Relaxed crystal structures

NiCu6Sn (P63/mmc), relaxed in r2SCAN:
{"group": "P6_3/mmc", "cell": {"a": 5.216, "c": 8.539}, "sites": [["Ni", "2a", 0, 0, 0], ["Cu", "6g", 0.5, 0, 0], ["Cu", "6h", 0.8351, 0.6702, 0.25], ["Sn", "2c", "1/3", "2/3", 0.25]]}

NiCu6Sn (P4/nmm), relaxed in r2SCAN:
{"group": "P4/nmm", "origin": 1, "cell": {"a": 3.779, "c": 13.964}, "sites": [["Ni", "2a", 0, 0, 0], ["Sn", "2c", 0, 0.5, 0.1255], ["Cu", "2c", 0, 0.5, 0.8673], ["Cu", "4f", 0, 0, 0.2653], ["Cu", "2c", 0, 0.5, 0.3844], ["Cu", "2c", 0, 0.5, 0.6172], ["Cu", "2b", 0, 0, 0.5]]}

NiCu6Sn (Pmmn), relaxed in r2SCAN:
{"group": "Pmmn", "origin": 2, "cell": {"a": 4.128, "b": 5.074, "c": 48.787}, "sites": [["Ni", "2a", 0.25, 0.25, 0.1536], ["Ni", "4e", 0.25, 0.0011, 0.9662], ["Ni", "4e", 0.25, 0.5001, 0.1025], ["Cu", "2a", 0.25, 0.25, 0.2463], ["Cu", "2a", 0.25, 0.25, 0.336], ["Cu", "2a", 0.25, 0.25, 0.4255], ["Cu", "2a", 0.25, 0.25, 0.515], ["Cu", "2a", 0.25, 0.25, 0.6045], ["Cu", "2a", 0.25, 0.25, 0.694], ["Cu", "2a", 0.25, 0.25, 0.7832], ["Cu", "2b", 0.25, 0.75, 0.246], ["Cu", "2b", 0.25, 0.75, 0.3359], ["Cu", "2b", 0.25, 0.75, 0.4255], ["Cu", "2b", 0.25, 0.75, 0.515], ["Cu", "2b", 0.25, 0.75, 0.6045], ["Cu", "2b", 0.25, 0.75, 0.6938], ["Cu", "2b", 0.25, 0.75, 0.7829], ["Cu", "4e", 0.25, 0.0001, 0.3807], ["Cu", "4e", 0.25, 0, 0.5598], ["Cu", "4e", 0.25, 0.0004, 0.6492], ["Cu", "4e", 0.25, 0.0037, 0.201], ["Cu", "4e", 0.25, 0.5002, 0.2911], ["Cu", "4e", 0.25, 0.5003, 0.4702], ["Cu", "4e", 0.25, 0.5, 0.7385], ["Cu", "4e", 0.25, 0.5053, 0.8276], ["Sn", "2a", 0.25, 0.25, 0.0554], ["Sn", "2a", 0.25, 0.25, 0.9193], ["Sn", "2b", 0.25, 0.75, 0.0127], ["Sn", "2b", 0.25, 0.75, 0.1491], ["Sn", "2b", 0.25, 0.75, 0.8791]]}

NiCu6Sn (C2/m), relaxed in r2SCAN:
{"group": "C2/m", "cell": {"a": 38.1, "b": 4.166, "c": 5.11, "beta": 93.89}, "sites": [["Ni", "2a", 0, 0, 0], ["Ni", "2c", 0, 0, 0.5], ["Ni", "4i", 0.0643, 0, 0.283], ["Sn", "4i", 0.5236, 0, 0.262], ["Sn", "4i", 0.0604, 0, 0.7807], ["Cu", "4i", 0.5891, 0, 0.052], ["Cu", "4i", 0.5892, 0, 0.5385], ["Cu", "4i", 0.1257, 0, 0.0681], ["Cu", "4i", 0.1258, 0, 0.5579], ["Cu", "4i", 0.6463, 0, 0.3236], ["Cu", "4i", 0.6457, 0, 0.8234], ["Cu", "4i", 0.1837, 0, 0.3413], ["Cu", "4i", 0.1831, 0, 0.842], ["Cu", "4i", 0.7026, 0, 0.1012], ["Cu", "4i", 0.7026, 0, 0.6021], ["Cu", "4i", 0.2407, 0, 0.1198], ["Cu", "4i", 0.2405, 0, 0.6203]]}

NiCu6Sn (Pmmn), relaxed in r2SCAN:
{"group": "Pmmn", "origin": 2, "cell": {"a": 4.207, "b": 5.164, "c": 9.171}, "sites": [["Sn", "2b", 0.25, 0.75, 0.0762], ["Ni", "2a", 0.25, 0.25, 0.099], ["Cu", "4e", 0.25, 0.5044, 0.8132], ["Cu", "4e", 0.25, 0.0027, 0.3427], ["Cu", "2a", 0.25, 0.25, 0.5778], ["Cu", "2b", 0.25, 0.75, 0.5777]]}

NiCu6Sn (Pmma), relaxed in r2SCAN:
{"group": "Pmma", "cell": {"a": 5.072, "b": 29.507, "c": 6.987}, "sites": [["Ni", "2a", 0, 0, 0], ["Ni", "4g", 0, 0.1423, 0], ["Ni", "4h", 0, 0.063, 0.5], ["Cu", "2b", 0, 0.5, 0], ["Cu", "2d", 0, 0.5, 0.5], ["Cu", "4g", 0, 0.2417, 0], ["Cu", "4g", 0, 0.3263, 0], ["Cu", "4g", 0, 0.4131, 0], ["Cu", "4h", 0, 0.236, 0.5], ["Cu", "4h", 0, 0.3265, 0.5], ["Cu", "4h", 0, 0.4132, 0.5], ["Cu", "4k", 0.25, 0.1929, 0.2345], ["Cu", "4k", 0.25, 0.2016, 0.7681], ["Cu", "4k", 0.25, 0.2815, 0.2559], ["Cu", "4k", 0.25, 0.2842, 0.7449], ["Cu", "4k", 0.25, 0.3693, 0.25], ["Cu", "4k", 0.25, 0.3702, 0.75], ["Cu", "4k", 0.25, 0.4565, 0.2498], ["Cu", "4k", 0.25, 0.4567, 0.7501], ["Sn", "2e", 0.25, 0, 0.679], ["Sn", "4k", 0.25, 0.0699, 0.1583], ["Sn", "4k", 0.25, 0.1225, 0.6802]]}

NiCu6Sn (P21/m), relaxed in r2SCAN:
{"group": "P2_1/m", "cell": {"a": 5.148, "b": 4.121, "c": 47.745, "beta": 91.53}, "sites": [["Sn", "2e", 0.7535, 0.25, 0.0127], ["Ni", "2e", 0.0095, 0.75, 0.0354], ["Ni", "2e", 0.5084, 0.75, 0.0354], ["Sn", "2e", 0.2638, 0.25, 0.0545], ["Cu", "2e", 0.2712, 0.75, 0.0865], ["Sn", "2e", 0.7701, 0.75, 0.0816], ["Ni", "2e", 0.0288, 0.25, 0.1122], ["Ni", "2e", 0.5264, 0.25, 0.112], ["Sn", "2e", 0.2843, 0.75, 0.1395], ["Cu", "2e", 0.7828, 0.75, 0.1339], ["Sn", "2e", 0.7912, 0.25, 0.1665], ["Ni", "2e", 0.2928, 0.25, 0.1729], ["Cu", "2e", 0.0505, 0.75, 0.19], ["Cu", "2e", 0.5438, 0.75, 0.19], ["Cu", "2e", 0.0566, 0.25, 0.2199], ["Cu", "2e", 0.5526, 0.25, 0.2199], ["Cu", "2e", 0.3085, 0.75, 0.2353], ["Cu", "2e", 0.8084, 0.75, 0.2354], ["Cu", "2e", 0.316, 0.25, 0.2658], ["Cu", "2e", 0.8162, 0.25, 0.2657], ["Cu", "2e", 0.0705, 0.75, 0.2805], ["Cu", "2e", 0.5691, 0.75, 0.2805], ["Cu", "2e", 0.0776, 0.25, 0.3114], ["Cu", "2e", 0.5776, 0.25, 0.3113], ["Cu", "2e", 0.3312, 0.75, 0.3258], ["Cu", "2e", 0.8311, 0.75, 0.3256], ["Cu", "2e", 0.3391, 0.25, 0.3568], ["Cu", "2e", 0.8389, 0.25, 0.3568], ["Cu", "2e", 0.0922, 0.75, 0.3709], ["Cu", "2e", 0.5929, 0.75, 0.3709], ["Cu", "2e", 0.1007, 0.25, 0.4022], ["Cu", "2e", 0.6002, 0.25, 0.4022], ["Cu", "2e", 0.354, 0.75, 0.4163], ["Cu", "2e", 0.8539, 0.75, 0.4163], ["Cu", "2e", 0.3619, 0.25, 0.4476], ["Cu", "2e", 0.8618, 0.25, 0.4475], ["Cu", "2e", 0.1153, 0.75, 0.4617], ["Cu", "2e", 0.6155, 0.75, 0.4617], ["Cu", "2e", 0.123, 0.25, 0.4929], ["Cu", "2e", 0.6235, 0.25, 0.4929]]}

NiCu6Sn (Pmmn), relaxed in r2SCAN:
{"group": "Pmmn", "origin": 2, "cell": {"a": 4.137, "b": 5.086, "c": 29.017}, "sites": [["Sn", "2b", 0.25, 0.75, 0.021], ["Ni", "4e", 0.25, -0.0009, 0.9418], ["Sn", "2a", 0.25, 0.25, 0.0893], ["Sn", "2a", 0.25, 0.25, 0.8637], ["Ni", "2b", 0.25, 0.75, 0.8554], ["Cu", "4e", 0.25, 0.005, 0.1755], ["Cu", "4e", 0.25, 0.5036, 0.7763], ["Cu", "2a", 0.25, 0.25, 0.2505], ["Cu", "2b", 0.25, 0.75, 0.2503], ["Cu", "2a", 0.25, 0.25, 0.7008], ["Cu", "2b", 0.25, 0.75, 0.7002], ["Cu", "4e", 0.25, 0.0004, 0.3251], ["Cu", "4e", 0.25, 0.0005, 0.625], ["Cu", "2a", 0.25, 0.25, 0.4001], ["Cu", "2b", 0.25, 0.75, 0.3997], ["Cu", "2a", 0.25, 0.25, 0.5498], ["Cu", "2b", 0.25, 0.75, 0.5499], ["Cu", "4e", 0.25, -0.0006, 0.4748]]}

Cu7Sn (Pmmn), no spin, relaxed in r2SCAN:
{"group": "Pmmn", "origin": 2, "cell": {"a": 4.224, "b": 5.291, "c": 9.127}, "sites": [["Sn", "2b", 0.25, 0.75, 0.0842], ["Cu", "2a", 0.25, 0.25, 0.1106], ["Cu", "4e", 0.25, 0.5061, 0.8149], ["Cu", "4e", 0.25, 0.0029, 0.3492], ["Cu", "2a", 0.25, 0.25, 0.5815], ["Cu", "2b", 0.25, 0.75, 0.5797]]}

Cu7Sn (Pmmn), no spin, relaxed in r2SCAN:
{"group": "Pmmn", "origin": 2, "cell": {"a": 4.178, "b": 5.112, "c": 29.428}, "sites": [["Sn", "2b", 0.25, 0.75, 0.0215], ["Cu", "4e", 0.25, 0.0028, 0.9402], ["Sn", "2a", 0.25, 0.25, 0.0953], ["Sn", "2a", 0.25, 0.25, 0.8573], ["Cu", "2b", 0.25, 0.75, 0.8453], ["Cu", "4e", 0.25, 0.0024, 0.1809], ["Cu", "4e", 0.25, 0.5017, 0.7696], ["Cu", "2a", 0.25, 0.25, 0.2552], ["Cu", "2b", 0.25, 0.75, 0.2548], ["Cu", "2a", 0.25, 0.25, 0.696], ["Cu", "2b", 0.25, 0.75, 0.6956], ["Cu", "4e", 0.25, -0.0004, 0.3284], ["Cu", "4e", 0.25, 0.0003, 0.6221], ["Cu", "2a", 0.25, 0.25, 0.4017], ["Cu", "2b", 0.25, 0.75, 0.4017], ["Cu", "2a", 0.25, 0.25, 0.5485], ["Cu", "2b", 0.25, 0.75, 0.5485], ["Cu", "4e", 0.25, -0.0001, 0.4751]]}

NiCu6Sn (Pmmn), relaxed in r2SCAN:
{"group": "Pmmn", "origin": 2, "cell": {"a": 4.165, "b": 5.143, "c": 37.82}, "sites": [["Ni", "4e", 0.25, -0.0003, 0.1054], ["Ni", "4e", 0.25, 0.5042, 0.9811], ["Cu", "2a", 0.25, 0.25, 0.0375], ["Cu", "2a", 0.25, 0.25, 0.2905], ["Cu", "2a", 0.25, 0.25, 0.4053], ["Cu", "2a", 0.25, 0.25, 0.5196], ["Cu", "2a", 0.25, 0.25, 0.6336], ["Cu", "2a", 0.25, 0.25, 0.7471], ["Cu", "2b", 0.25, 0.75, 0.1738], ["Cu", "2b", 0.25, 0.75, 0.291], ["Cu", "2b", 0.25, 0.75, 0.4053], ["Cu", "2b", 0.25, 0.75, 0.5195], ["Cu", "2b", 0.25, 0.75, 0.6336], ["Cu", "2b", 0.25, 0.75, 0.7475], ["Cu", "4e", 0.25, 0.0004, 0.3481], ["Cu", "4e", 0.25, -0.0001, 0.5767], ["Cu", "4e", 0.25, 0.0039, 0.8046], ["Cu", "4e", 0.25, 0.4998, 0.4625], ["Cu", "4e", 0.25, 0.5006, 0.6905], ["Cu", "4e", 0.25, 0.5028, 0.2333], ["Sn", "2a", 0.25, 0.25, 0.1661], ["Sn", "2a", 0.25, 0.25, 0.8715], ["Sn", "2b", 0.25, 0.75, 0.0439], ["Sn", "2b", 0.25, 0.75, 0.9188]]}

NiCu6Sn (Pmmn), no spin, relaxed in r2SCAN:
{"group": "Pmmn", "origin": 2, "cell": {"a": 4.163, "b": 5.108, "c": 38.062}, "sites": [["Ni", "4e", 0.25, 0.0006, 0.1079], ["Cu", "4e", 0.25, 0.5018, 0.9827], ["Ni", "2a", 0.25, 0.25, 0.0437], ["Cu", "2a", 0.25, 0.25, 0.2905], ["Cu", "2a", 0.25, 0.25, 0.4053], ["Cu", "2a", 0.25, 0.25, 0.5194], ["Cu", "2a", 0.25, 0.25, 0.6331], ["Cu", "2a", 0.25, 0.25, 0.7461], ["Ni", "2b", 0.25, 0.75, 0.1717], ["Cu", "2b", 0.25, 0.75, 0.2912], ["Cu", "2b", 0.25, 0.75, 0.4053], ["Cu", "2b", 0.25, 0.75, 0.5192], ["Cu", "2b", 0.25, 0.75, 0.6331], ["Cu", "2b", 0.25, 0.75, 0.7468], ["Cu", "4e", 0.25, 0.0004, 0.3482], ["Cu", "4e", 0.25, -0.0002, 0.5762], ["Cu", "4e", 0.25, 0.0069, 0.8033], ["Cu", "4e", 0.25, 0.4998, 0.4623], ["Cu", "4e", 0.25, 0.5008, 0.6899], ["Cu", "4e", 0.25, 0.5054, 0.2333], ["Sn", "2a", 0.25, 0.25, 0.1683], ["Sn", "2a", 0.25, 0.25, 0.8687], ["Sn", "2b", 0.25, 0.75, 0.0479], ["Sn", "2b", 0.25, 0.75, 0.9168]]}
